Relaxed structures from a DFT study of aniline adsorbed on bare wurtzite ZnO(10-10)

They can include metastable forms and reference structures, such as a clean host or a free molecule. Learned potentials proposed many of the starting structures, and made any amorphous part.

A slab (C6H7NO64Zn64), relaxed in r2SCAN+rVV10 with the first 64 atoms held:
142
Lattice="12.9027 0 0 0 10.3924 0 0 0 30" pbc="T T F"
O 1.611 1.972 5
O 4.837 1.972 5
O 8.062 1.972 5
O 11.288 1.972 5
O 1.611 7.168 5
O 4.837 7.168 5
O 8.062 7.168 5
O 11.288 7.168 5
Zn 1.607 0.163 5.344
Zn 4.833 0.163 5.344
Zn 8.059 0.163 5.344
Zn 11.284 0.163 5.344
Zn 1.607 5.359 5.344
Zn 4.833 5.359 5.344
Zn 8.059 5.359 5.344
Zn 11.284 5.359 5.344
Zn 3.224 2.578 5.815
Zn 6.45 2.578 5.815
Zn 9.675 2.578 5.815
Zn 12.901 2.578 5.815
Zn 3.224 7.774 5.815
Zn 6.45 7.774 5.815
Zn 9.675 7.774 5.815
Zn 12.901 7.774 5.815
O 3.22 4.541 5.964
O 6.446 4.541 5.964
O 9.671 4.541 5.964
O 12.897 4.541 5.964
O 3.22 9.737 5.964
O 6.446 9.737 5.964
O 9.671 9.737 5.964
O 12.897 9.737 5.964
O 0.003 1.941 7.765
O 3.228 1.941 7.765
O 6.454 1.941 7.765
O 9.68 1.941 7.765
O 0.003 7.137 7.765
O 3.228 7.137 7.765
O 6.454 7.137 7.765
O 9.68 7.137 7.765
Zn -0.001 5.179 7.878
Zn 3.225 5.179 7.878
Zn 6.45 5.179 7.878
Zn 9.676 5.179 7.878
Zn -0.001 10.376 7.878
Zn 3.225 10.376 7.878
Zn 6.45 10.376 7.878
Zn 9.676 10.376 7.878
Zn 1.616 2.556 8.675
Zn 4.841 2.556 8.675
Zn 8.067 2.556 8.675
Zn 11.293 2.556 8.675
Zn 1.616 7.752 8.675
Zn 4.841 7.752 8.675
Zn 8.067 7.752 8.675
Zn 11.293 7.752 8.675
O 1.612 4.53 8.758
O 4.838 4.53 8.758
O 8.064 4.53 8.758
O 11.289 4.53 8.758
O 1.612 9.726 8.758
O 4.838 9.726 8.758
O 8.064 9.726 8.758
O 11.289 9.726 8.758
O 1.622 1.938 10.557
O 4.83 1.931 10.555
O 8.055 1.938 10.567
O 11.307 1.939 10.567
Zn 1.605 5.149 10.637
Zn 4.846 5.146 10.641
Zn 8.069 5.148 10.641
Zn 11.289 5.153 10.642
O 1.604 7.126 10.552
O 4.846 7.125 10.558
O 8.075 7.126 10.557
O 11.293 7.131 10.562
Zn 1.609 10.365 10.629
Zn 4.84 10.357 10.634
Zn 8.07 10.358 10.641
Zn 11.3 10.358 10.644
Zn 9.68 2.578 11.43
Zn 0.003 7.774 11.444
Zn 3.222 7.75 11.427
Zn 6.461 7.772 11.429
Zn 9.681 7.783 11.437
Zn 0.03 2.587 11.47
Zn 3.227 2.596 11.478
Zn 6.425 2.574 11.466
O 6.46 4.534 11.546
O 3.223 4.554 11.532
O 3.219 9.713 11.529
O 6.454 9.731 11.548
O 9.68 4.538 11.561
O 12.898 4.548 11.556
O 0.011 9.735 11.571
O 9.684 9.742 11.562
O 3.236 1.955 13.339
O 3.2 7.119 13.342
O 6.474 7.12 13.34
Zn 3.238 0.001 13.412
O 6.426 1.944 13.371
O 9.679 1.949 13.353
O 0.014 1.954 13.367
O 9.68 7.149 13.356
O 0.018 7.152 13.365
Zn 3.206 5.127 13.484
Zn 6.448 5.144 13.492
Zn 0.026 5.168 13.502
Zn 9.674 5.18 13.505
Zn 0.014 10.391 13.498
Zn 6.447 10.374 13.481
Zn 9.688 10.379 13.511
Zn 8.05 2.758 13.949
Zn 11.299 2.786 13.932
Zn 4.837 7.897 13.919
Zn 1.625 7.989 13.97
Zn 8.064 7.975 13.958
Zn 11.297 7.962 13.96
Zn 1.625 2.679 14.224
Zn 4.82 2.701 14.192
O 1.61 4.553 14.335
O 4.832 4.567 14.291
O 8.068 4.563 14.334
O 11.296 4.588 14.325
O 4.825 9.71 14.272
O 8.061 9.781 14.332
O 11.309 9.77 14.335
O 1.648 9.802 14.377
H 4.357 0.552 15.839
H 1.947 0.738 15.819
N 1.945 1.732 16.092
C 4.374 1.537 16.304
H 6.507 1.523 16.5
C 3.188 2.232 16.575
H 1.18 1.921 16.728
C 5.601 2.09 16.695
C 3.241 3.468 17.214
C 5.653 3.321 17.335
H 2.327 4.028 17.372
H 6.605 3.756 17.61
C 4.467 3.999 17.591
H 4.495 4.97 18.072

A slab (C6H7NO64Zn64), relaxed in r2SCAN+rVV10 with the first 64 atoms held:
142
Lattice="12.9027 0 0 0 10.3924 0 0 0 30" pbc="T T F"
O 1.611 1.972 5
O 4.837 1.972 5
O 8.062 1.972 5
O 11.288 1.972 5
O 1.611 7.168 5
O 4.837 7.168 5
O 8.062 7.168 5
O 11.288 7.168 5
Zn 1.607 0.163 5.344
Zn 4.833 0.163 5.344
Zn 8.059 0.163 5.344
Zn 11.284 0.163 5.344
Zn 1.607 5.359 5.344
Zn 4.833 5.359 5.344
Zn 8.059 5.359 5.344
Zn 11.284 5.359 5.344
Zn 3.224 2.578 5.815
Zn 6.45 2.578 5.815
Zn 9.675 2.578 5.815
Zn 12.901 2.578 5.815
Zn 3.224 7.774 5.815
Zn 6.45 7.774 5.815
Zn 9.675 7.774 5.815
Zn 12.901 7.774 5.815
O 3.22 4.541 5.964
O 6.446 4.541 5.964
O 9.671 4.541 5.964
O 12.897 4.541 5.964
O 3.22 9.737 5.964
O 6.446 9.737 5.964
O 9.671 9.737 5.964
O 12.897 9.737 5.964
O 0.003 1.941 7.765
O 3.228 1.941 7.765
O 6.454 1.941 7.765
O 9.68 1.941 7.765
O 0.003 7.137 7.765
O 3.228 7.137 7.765
O 6.454 7.137 7.765
O 9.68 7.137 7.765
Zn -0.001 5.179 7.878
Zn 3.225 5.179 7.878
Zn 6.45 5.179 7.878
Zn 9.676 5.179 7.878
Zn -0.001 10.376 7.878
Zn 3.225 10.376 7.878
Zn 6.45 10.376 7.878
Zn 9.676 10.376 7.878
Zn 1.616 2.556 8.675
Zn 4.841 2.556 8.675
Zn 8.067 2.556 8.675
Zn 11.293 2.556 8.675
Zn 1.616 7.752 8.675
Zn 4.841 7.752 8.675
Zn 8.067 7.752 8.675
Zn 11.293 7.752 8.675
O 1.612 4.53 8.758
O 4.838 4.53 8.758
O 8.064 4.53 8.758
O 11.289 4.53 8.758
O 1.612 9.726 8.758
O 4.838 9.726 8.758
O 8.064 9.726 8.758
O 11.289 9.726 8.758
O 1.622 1.935 10.562
O 4.835 1.935 10.562
O 8.052 1.946 10.575
O 11.309 1.946 10.575
Zn 1.604 5.151 10.632
Zn 4.85 5.151 10.633
Zn 8.072 5.151 10.639
Zn 11.287 5.151 10.64
O 1.608 7.129 10.556
O 4.848 7.129 10.557
O 8.074 7.127 10.555
O 11.286 7.127 10.555
Zn 1.615 10.359 10.639
Zn 4.839 10.359 10.639
Zn 8.07 10.365 10.637
Zn 11.289 10.365 10.637
Zn 9.681 2.588 11.434
Zn 3.228 7.786 11.414
Zn 6.464 7.787 11.423
Zn 9.68 7.779 11.441
Zn 12.896 7.786 11.425
Zn 0.035 2.574 11.487
Zn 3.229 2.562 11.494
Zn 6.423 2.573 11.485
O 3.227 4.526 11.504
O 6.46 4.534 11.54
O 12.898 4.534 11.543
O 6.458 9.744 11.547
O 12.9 9.744 11.549
O 9.679 4.546 11.567
O 3.227 9.739 11.55
O 9.679 9.739 11.556
O 3.227 7.103 13.313
O 6.482 7.129 13.328
O 12.882 7.129 13.331
O 0.05 1.968 13.412
O 3.232 1.968 13.385
O 6.41 1.968 13.409
O 9.682 1.951 13.352
Zn 3.226 5.122 13.407
O 9.68 7.149 13.36
Zn 0.01 -0.001 13.488
Zn 3.231 0.004 13.497
Zn 6.447 -0.001 13.485
Zn 6.469 5.158 13.469
Zn 9.68 5.182 13.517
Zn 12.894 5.158 13.472
Zn 9.681 10.381 13.502
Zn 1.615 7.923 13.9
Zn 4.843 7.917 13.896
Zn 8.059 2.757 13.961
Zn 11.304 2.759 13.962
Zn 8.066 7.983 13.958
Zn 11.295 7.981 13.958
Zn 1.653 2.711 14.246
Zn 4.81 2.716 14.245
O 1.612 4.602 14.293
O 4.845 4.608 14.287
O 8.067 4.564 14.335
O 11.293 4.566 14.335
O 1.614 9.723 14.28
O 4.845 9.717 14.275
O 8.06 9.79 14.327
O 11.301 9.787 14.327
H 2.396 4.974 16.219
H 4.061 4.987 16.219
H 5.402 0.585 16.648
C 4.46 1.12 16.647
C 2.034 2.496 16.599
C 4.465 2.517 16.594
C 3.243 3.236 16.619
C 3.268 0.409 16.668
H 1.131 0.548 16.659
C 2.064 1.099 16.654
H 1.096 3.033 16.721
H 5.393 3.071 16.71
N 3.231 4.597 16.661
H 3.278 9.721 16.662
